Relaxed structures from a DFT study of the etch step PF3(g) → F (on 1 Si) + PF2 (on 1 Si) (PF3 breaking its P-F bond) on bare Si(100), with buckled dimers (p(2×2))

They can include metastable forms, forms that only their symmetry keeps from distorting, and reference structures, such as a clean host or a free molecule. Many lattices were held, and may come from another functional. Learned potentials proposed many of the starting structures, and made any amorphous part.

A slab (3 F, 16 H, 1 P and 56 Si atoms), relaxed in r2SCAN+rVV10 with the first 32 atoms held:
76
Lattice="10.8715 0 0 0 10.8715 0 0 0 25" pbc="T T F"
H 0.814 0.797 6.007
H 6.227 0.815 6
H 1.92 1.904 6.007
H 7.338 1.927 6
H 3.515 3.532 6.007
H 8.969 3.509 6
H 4.622 4.638 6.007
H 10.08 4.62 6
H 6.25 6.233 6.007
H 0.791 6.251 6
H 7.356 7.339 6.007
H 1.903 7.362 6
H 3.533 8.945 6
H 8.951 8.968 6.007
H 4.644 10.056 6
H 10.057 10.074 6.007
Si 0 0 6.928
Si 5.436 0 6.928
Si 2.718 2.718 6.928
Si 8.154 2.718 6.928
Si 0 5.436 6.928
Si 5.436 5.436 6.928
Si 2.718 8.154 6.928
Si 8.154 8.154 6.928
Si 4.077 1.359 8.287
Si 9.513 1.359 8.287
Si 1.359 4.077 8.287
Si 6.795 4.077 8.287
Si 4.077 6.795 8.287
Si 9.513 6.795 8.287
Si 1.359 9.513 8.287
Si 6.795 9.513 8.287
Si 8.143 0.01 9.643
Si 5.483 2.672 9.639
Si 10.826 2.764 9.641
Si 2.708 5.445 9.645
Si 8.164 5.429 9.644
Si 0.045 8.11 9.642
Si 5.39 8.199 9.641
Si 2.725 10.861 9.643
Si 1.332 1.378 10.9
Si 4.1 4.051 10.896
Si 6.774 6.82 10.902
Si 9.532 9.491 10.9
Si 6.816 1.34 11.097
Si 9.495 4.102 11.095
Si 1.379 6.776 11.098
Si 4.054 9.533 11.095
Si 10.863 0.001 12.23
Si 2.719 2.712 12.219
Si 5.438 5.434 12.221
Si 8.153 8.16 12.231
Si 5.428 0.004 12.499
Si 8.153 2.727 12.499
Si 0.005 5.436 12.506
Si 2.719 8.153 12.504
Si 1.374 3.928 13.745
Si 4.231 6.792 13.749
Si 9.662 1.383 13.758
Si 4.079 1.513 13.757
Si 6.642 4.074 13.757
Si 9.51 6.939 13.755
Si 6.781 9.371 13.755
Si 1.217 9.52 13.752
Si 2.023 0.706 14.499
Si 3.429 4.734 14.502
Si 7.448 6.134 14.49
Si 8.826 10.21 14.481
Si 0.452 2.289 15.211
Si 5.004 3.152 15.225
Si 5.877 7.71 15.209
Si 10.406 8.623 15.174
P 1.589 6.777 16.633
F 2.365 8.074 17.066
F 2.682 5.742 17.166
F 0.629 6.65 17.865

A slab (3 F, 16 H, 1 P and 56 Si atoms), relaxed in r2SCAN+rVV10 with the first 32 atoms held:
76
Lattice="10.8715 0 0 0 10.8715 0 0 0 25" pbc="T T F"
H 0.814 0.797 6.007
H 6.227 0.815 6
H 1.92 1.904 6.007
H 7.338 1.927 6
H 3.515 3.532 6.007
H 8.969 3.509 6
H 4.622 4.638 6.007
H 10.08 4.62 6
H 6.25 6.233 6.007
H 0.791 6.251 6
H 7.356 7.339 6.007
H 1.903 7.362 6
H 3.533 8.945 6
H 8.951 8.968 6.007
H 4.644 10.056 6
H 10.057 10.074 6.007
Si 0 0 6.928
Si 5.436 0 6.928
Si 2.718 2.718 6.928
Si 8.154 2.718 6.928
Si 0 5.436 6.928
Si 5.436 5.436 6.928
Si 2.718 8.154 6.928
Si 8.154 8.154 6.928
Si 4.077 1.359 8.287
Si 9.513 1.359 8.287
Si 1.359 4.077 8.287
Si 6.795 4.077 8.287
Si 4.077 6.795 8.287
Si 9.513 6.795 8.287
Si 1.359 9.513 8.287
Si 6.795 9.513 8.287
Si 8.134 0.019 9.637
Si 5.478 2.675 9.636
Si 10.832 2.752 9.642
Si 2.714 5.44 9.647
Si 8.164 5.434 9.649
Si 0.046 8.108 9.637
Si 5.403 8.193 9.642
Si 2.722 10.86 9.647
Si 1.348 1.388 10.924
Si 4.107 4.049 10.909
Si 6.768 6.81 10.929
Si 9.528 9.499 10.878
Si 6.808 1.346 11.093
Si 9.497 4.094 11.08
Si 1.38 6.775 11.091
Si 4.061 9.527 11.08
Si 2.718 2.728 12.248
Si 8.171 8.178 12.227
Si 10.85 10.86 12.221
Si 5.428 5.436 12.251
Si 5.406 0.02 12.487
Si 8.135 2.747 12.487
Si 0.034 5.394 12.486
Si 2.761 8.121 12.485
Si 9.649 1.408 13.732
Si 9.478 6.845 13.7
Si 6.744 9.378 13.737
Si 1.312 9.554 13.693
Si 4.097 1.532 13.783
Si 1.438 3.962 13.764
Si 6.624 4.055 13.785
Si 4.185 6.711 13.765
Si 2.033 0.755 14.488
Si 7.405 6.117 14.491
Si 8.692 10.334 14.516
Si 10.362 8.671 14.886
Si 3.268 4.879 14.954
Si 0.441 2.309 15.167
Si 5.847 7.704 15.157
Si 4.986 3.165 15.257
F 2.773 5.373 16.412
P 10.843 8.239 17.127
F 9.342 7.996 17.613
F 0.12 9.759 17.596

A slab (3 F, 16 H, 1 P and 56 Si atoms), relaxed in r2SCAN+rVV10 with the first 32 atoms held:
76
Lattice="10.8715 0 0 0 10.8715 0 0 0 25" pbc="T T F"
H 0.814 0.797 6.007
H 6.227 0.815 6
H 1.92 1.904 6.007
H 7.338 1.927 6
H 3.515 3.532 6.007
H 8.969 3.509 6
H 4.622 4.638 6.007
H 10.08 4.62 6
H 6.25 6.233 6.007
H 0.791 6.251 6
H 7.356 7.339 6.007
H 1.903 7.362 6
H 3.533 8.945 6
H 8.951 8.968 6.007
H 4.644 10.056 6
H 10.057 10.074 6.007
Si 0 0 6.928
Si 5.436 0 6.928
Si 2.718 2.718 6.928
Si 8.154 2.718 6.928
Si 0 5.436 6.928
Si 5.436 5.436 6.928
Si 2.718 8.154 6.928
Si 8.154 8.154 6.928
Si 4.077 1.359 8.287
Si 9.513 1.359 8.287
Si 1.359 4.077 8.287
Si 6.795 4.077 8.287
Si 4.077 6.795 8.287
Si 9.513 6.795 8.287
Si 1.359 9.513 8.287
Si 6.795 9.513 8.287
Si 8.143 0.013 9.643
Si 5.48 2.676 9.643
Si 10.828 2.761 9.641
Si 2.704 5.447 9.643
Si 8.165 5.424 9.643
Si 0.043 8.11 9.643
Si 5.391 8.198 9.639
Si 2.729 10.86 9.643
Si 1.338 1.379 10.9
Si 4.093 4.057 10.901
Si 6.773 6.815 10.896
Si 9.532 9.495 10.902
Si 6.816 1.341 11.097
Si 9.494 4.095 11.097
Si 1.378 6.773 11.098
Si 4.058 9.53 11.096
Si 2.719 2.713 12.225
Si 5.432 5.433 12.216
Si 8.155 8.155 12.214
Si 0.004 10.87 12.225
Si 8.16 2.717 12.507
Si 0.001 5.429 12.507
Si 2.725 8.144 12.501
Si 5.446 10.863 12.499
Si 4.086 1.499 13.749
Si 6.631 4.085 13.721
Si 9.504 6.959 13.721
Si 1.218 9.504 13.75
Si 9.667 1.355 13.76
Si 1.364 3.923 13.76
Si 4.239 6.793 13.757
Si 6.798 9.351 13.754
Si 2.035 0.683 14.491
Si 3.427 4.736 14.475
Si 8.854 10.164 14.476
Si 7.507 6.083 14.648
Si 0.465 2.254 15.199
Si 4.995 3.162 15.185
Si 10.427 8.594 15.186
Si 5.854 7.739 15.255
P 8.045 5.533 16.761
F 9.118 4.446 16.975
F 6.911 4.989 17.648
F 8.6 6.656 17.654

A slab (3 F, 16 H, 1 P and 56 Si atoms), relaxed in r2SCAN+rVV10 with the first 32 atoms held:
76
Lattice="10.8715 0 0 0 10.8715 0 0 0 25" pbc="T T F"
H 0.814 0.797 6.007
H 6.227 0.815 6
H 1.92 1.904 6.007
H 7.338 1.927 6
H 3.515 3.532 6.007
H 8.969 3.509 6
H 4.622 4.638 6.007
H 10.08 4.62 6
H 6.25 6.233 6.007
H 0.791 6.251 6
H 7.356 7.339 6.007
H 1.903 7.362 6
H 3.533 8.945 6
H 8.951 8.968 6.007
H 4.644 10.056 6
H 10.057 10.074 6.007
Si 0 0 6.928
Si 5.436 0 6.928
Si 2.718 2.718 6.928
Si 8.154 2.718 6.928
Si 0 5.436 6.928
Si 5.436 5.436 6.928
Si 2.718 8.154 6.928
Si 8.154 8.154 6.928
Si 4.077 1.359 8.287
Si 9.513 1.359 8.287
Si 1.359 4.077 8.287
Si 6.795 4.077 8.287
Si 4.077 6.795 8.287
Si 9.513 6.795 8.287
Si 1.359 9.513 8.287
Si 6.795 9.513 8.287
Si 8.133 0.048 9.634
Si 5.48 2.683 9.647
Si 10.836 2.728 9.649
Si 8.163 5.425 9.644
Si 0.045 8.113 9.634
Si 5.374 8.2 9.628
Si 2.737 5.433 9.653
Si 2.716 10.859 9.652
Si 6.725 6.798 10.88
Si 9.521 9.52 10.853
Si 1.326 1.343 10.959
Si 4.13 4.055 10.951
Si 6.819 1.374 11.114
Si 9.5 4.069 11.072
Si 1.399 6.776 11.071
Si 4.056 9.54 11.09
Si 8.078 8.227 12.089
Si 2.713 2.711 12.252
Si 5.498 5.408 12.31
Si 10.844 10.788 12.299
Si 0.027 5.406 12.426
Si 5.423 0.029 12.484
Si 8.155 2.761 12.548
Si 2.76 8.118 12.495
Si 9.378 6.887 13.415
Si 6.758 9.384 13.706
Si 9.66 1.386 13.788
Si 4.108 1.53 13.775
Si 1.39 3.971 13.76
Si 4.274 6.814 13.781
Si 1.309 9.467 13.809
Si 6.763 4.179 13.899
Si 2.064 0.7 14.524
Si 3.459 4.775 14.497
Si 8.731 10.267 14.498
Si 7.703 6.171 14.91
Si 10.276 8.504 14.858
Si 0.493 2.277 15.167
Si 5.018 3.2 15.211
Si 5.902 7.771 15.225
F 10.508 5.828 15.973
P 9.364 6.984 16.413
F 8.347 8.201 16.96
F 9.691 6.652 17.913

A slab (3 F, 16 H, 1 P and 56 Si atoms), relaxed in r2SCAN+rVV10 with the first 32 atoms held:
76
Lattice="10.8715 0 0 0 10.8715 0 0 0 25" pbc="T T F"
H 0.814 0.797 6.007
H 6.227 0.815 6
H 1.92 1.904 6.007
H 7.338 1.927 6
H 3.515 3.532 6.007
H 8.969 3.509 6
H 4.622 4.638 6.007
H 10.08 4.62 6
H 6.25 6.233 6.007
H 0.791 6.251 6
H 7.356 7.339 6.007
H 1.903 7.362 6
H 3.533 8.945 6
H 8.951 8.968 6.007
H 4.644 10.056 6
H 10.057 10.074 6.007
Si 0 0 6.928
Si 5.436 0 6.928
Si 2.718 2.718 6.928
Si 8.154 2.718 6.928
Si 0 5.436 6.928
Si 5.436 5.436 6.928
Si 2.718 8.154 6.928
Si 8.154 8.154 6.928
Si 4.077 1.359 8.287
Si 9.513 1.359 8.287
Si 1.359 4.077 8.287
Si 6.795 4.077 8.287
Si 4.077 6.795 8.287
Si 9.513 6.795 8.287
Si 1.359 9.513 8.287
Si 6.795 9.513 8.287
Si 8.142 0.011 9.643
Si 5.481 2.673 9.639
Si 10.829 2.762 9.642
Si 2.706 5.447 9.643
Si 8.167 5.425 9.643
Si 0.044 8.11 9.641
Si 5.392 8.196 9.643
Si 2.729 10.858 9.643
Si 1.339 1.376 10.901
Si 4.098 4.055 10.896
Si 6.777 6.814 10.902
Si 9.532 9.491 10.899
Si 6.813 1.34 11.096
Si 9.494 4.097 11.097
Si 1.377 6.776 11.097
Si 4.055 9.53 11.097
Si 10.867 -0.001 12.224
Si 2.715 2.715 12.215
Si 5.437 5.439 12.216
Si 8.152 8.157 12.227
Si 5.427 0.007 12.499
Si 8.147 2.726 12.5
Si 10.87 5.441 12.507
Si 2.711 8.154 12.507
Si 9.654 1.365 13.749
Si 1.366 3.911 13.721
Si 4.24 6.787 13.724
Si 4.073 1.519 13.753
Si 6.634 4.079 13.754
Si 9.508 6.948 13.759
Si 6.786 9.371 13.752
Si 1.204 9.515 13.759
Si 2.016 0.707 14.474
Si 7.446 6.134 14.477
Si 8.842 10.183 14.488
Si 3.361 4.791 14.647
Si 0.444 2.276 15.188
Si 5.018 3.134 15.249
Si 5.877 7.708 15.188
Si 10.412 8.612 15.204
P 2.847 5.28 16.782
F 1.75 6.329 17.061
F 2.34 4.112 17.645
F 3.986 5.826 17.659

A slab (3 F, 18 H, 1 P and 56 Si atoms), relaxed in r2SCAN+rVV10 with the first 32 atoms held:
78
Lattice="10.8715 0 0 0 10.8715 0 0 0 25" pbc="T T F"
H 0.814 0.798 6.007
H 6.227 0.815 6
H 1.92 1.904 6.007
H 7.338 1.927 6
H 3.515 3.532 6.007
H 8.969 3.509 6
H 4.622 4.638 6.007
H 10.08 4.62 6
H 6.25 6.233 6.007
H 0.791 6.251 6
H 7.356 7.339 6.007
H 1.903 7.362 6
H 3.533 8.945 6
H 8.951 8.968 6.007
H 4.644 10.056 6
H 10.057 10.074 6.007
Si 0 0 6.928
Si 5.436 0 6.928
Si 2.718 2.718 6.928
Si 8.154 2.718 6.928
Si 0 5.436 6.928
Si 5.436 5.436 6.928
Si 2.718 8.154 6.928
Si 8.154 8.154 6.928
Si 4.077 1.359 8.287
Si 9.513 1.359 8.287
Si 1.359 4.077 8.287
Si 6.795 4.077 8.287
Si 4.077 6.795 8.287
Si 9.513 6.795 8.287
Si 1.359 9.513 8.287
Si 6.795 9.513 8.287
Si 8.137 0.017 9.641
Si 5.477 2.677 9.635
Si 10.842 2.749 9.646
Si 8.165 5.424 9.646
Si 2.7 5.454 9.639
Si 0.039 8.115 9.636
Si 5.405 8.184 9.646
Si 2.73 10.861 9.646
Si 1.351 1.372 10.93
Si 4.092 4.061 10.882
Si 6.782 6.803 10.929
Si 9.527 9.497 10.891
Si 6.805 1.349 11.096
Si 9.498 4.088 11.082
Si 1.368 6.786 11.093
Si 4.064 9.525 11.082
Si 10.837 0.016 12.226
Si 2.712 2.756 12.226
Si 5.399 5.441 12.225
Si 8.136 8.189 12.226
Si 8.168 2.714 12.495
Si 0.003 5.422 12.488
Si 2.731 8.15 12.49
Si 5.438 10.857 12.493
Si 4.032 1.462 13.721
Si 6.689 4.118 13.723
Si 9.463 6.893 13.715
Si 1.258 9.56 13.717
Si 9.625 1.315 13.757
Si 1.397 3.965 13.753
Si 4.187 6.753 13.752
Si 6.836 9.4 13.756
Si 1.951 0.766 14.503
Si 7.385 6.2 14.502
Si 3.182 4.969 14.919
Si 10.297 8.725 14.931
Si 8.599 10.424 14.936
Si 4.886 3.264 14.967
Si 0.391 2.326 15.155
Si 5.826 7.761 15.152
H 8.264 10.759 16.35
H 5.265 2.882 16.356
F 2.788 5.366 16.432
P 0.067 8.067 17.068
F 9.472 7.78 17.635
F 0.267 9.532 17.675

A slab (3 F, 16 H, 1 P and 56 Si atoms), relaxed in r2SCAN+rVV10 with the first 32 atoms held:
76
Lattice="10.8715 0 0 0 10.8715 0 0 0 25" pbc="T T F"
H 0.814 0.798 6.007
H 6.227 0.815 6
H 1.92 1.904 6.007
H 7.338 1.927 6
H 3.515 3.532 6.007
H 8.969 3.509 6
H 4.622 4.638 6.007
H 10.08 4.62 6
H 6.25 6.233 6.007
H 0.791 6.251 6
H 7.356 7.339 6.007
H 1.903 7.362 6
H 3.533 8.945 6
H 8.951 8.968 6.007
H 4.644 10.056 6
H 10.057 10.074 6.007
Si 0 0 6.928
Si 5.436 0 6.928
Si 2.718 2.718 6.928
Si 8.154 2.718 6.928
Si 0 5.436 6.928
Si 5.436 5.436 6.928
Si 2.718 8.154 6.928
Si 8.154 8.154 6.928
Si 4.077 1.359 8.287
Si 9.513 1.359 8.287
Si 1.359 4.077 8.287
Si 6.795 4.077 8.287
Si 4.077 6.795 8.287
Si 9.513 6.795 8.287
Si 1.359 9.513 8.287
Si 6.795 9.513 8.287
Si 8.136 0.018 9.64
Si 5.476 2.678 9.637
Si 10.843 2.748 9.644
Si 2.704 5.45 9.643
Si 8.163 5.424 9.643
Si 0.037 8.118 9.639
Si 5.407 8.183 9.644
Si 2.73 10.863 9.644
Si 1.353 1.374 10.93
Si 4.096 4.057 10.897
Si 6.781 6.801 10.929
Si 9.523 9.502 10.895
Si 6.806 1.349 11.096
Si 9.498 4.088 11.074
Si 1.37 6.786 11.091
Si 4.065 9.526 11.074
Si 10.836 0.018 12.227
Si 2.71 2.755 12.239
Si 5.4 5.443 12.238
Si 8.137 8.19 12.228
Si 8.17 2.716 12.489
Si -0.001 5.419 12.48
Si 2.735 8.155 12.482
Si 5.438 10.855 12.486
Si 4.042 1.448 13.732
Si 6.705 4.113 13.733
Si 9.464 6.89 13.707
Si 1.264 9.563 13.707
Si 9.633 1.336 13.754
Si 1.389 3.971 13.753
Si 4.184 6.765 13.752
Si 6.818 9.395 13.754
Si 1.957 0.766 14.499
Si 7.39 6.197 14.5
Si 4.86 3.293 14.899
Si 3.162 4.991 14.908
Si 10.301 8.726 14.915
Si 8.616 10.41 14.855
Si 0.398 2.331 15.16
Si 5.825 7.757 15.158
F 2.773 5.382 16.421
P 0.099 8.062 17.04
F 9.514 7.81 17.646
F 0.354 9.519 17.642
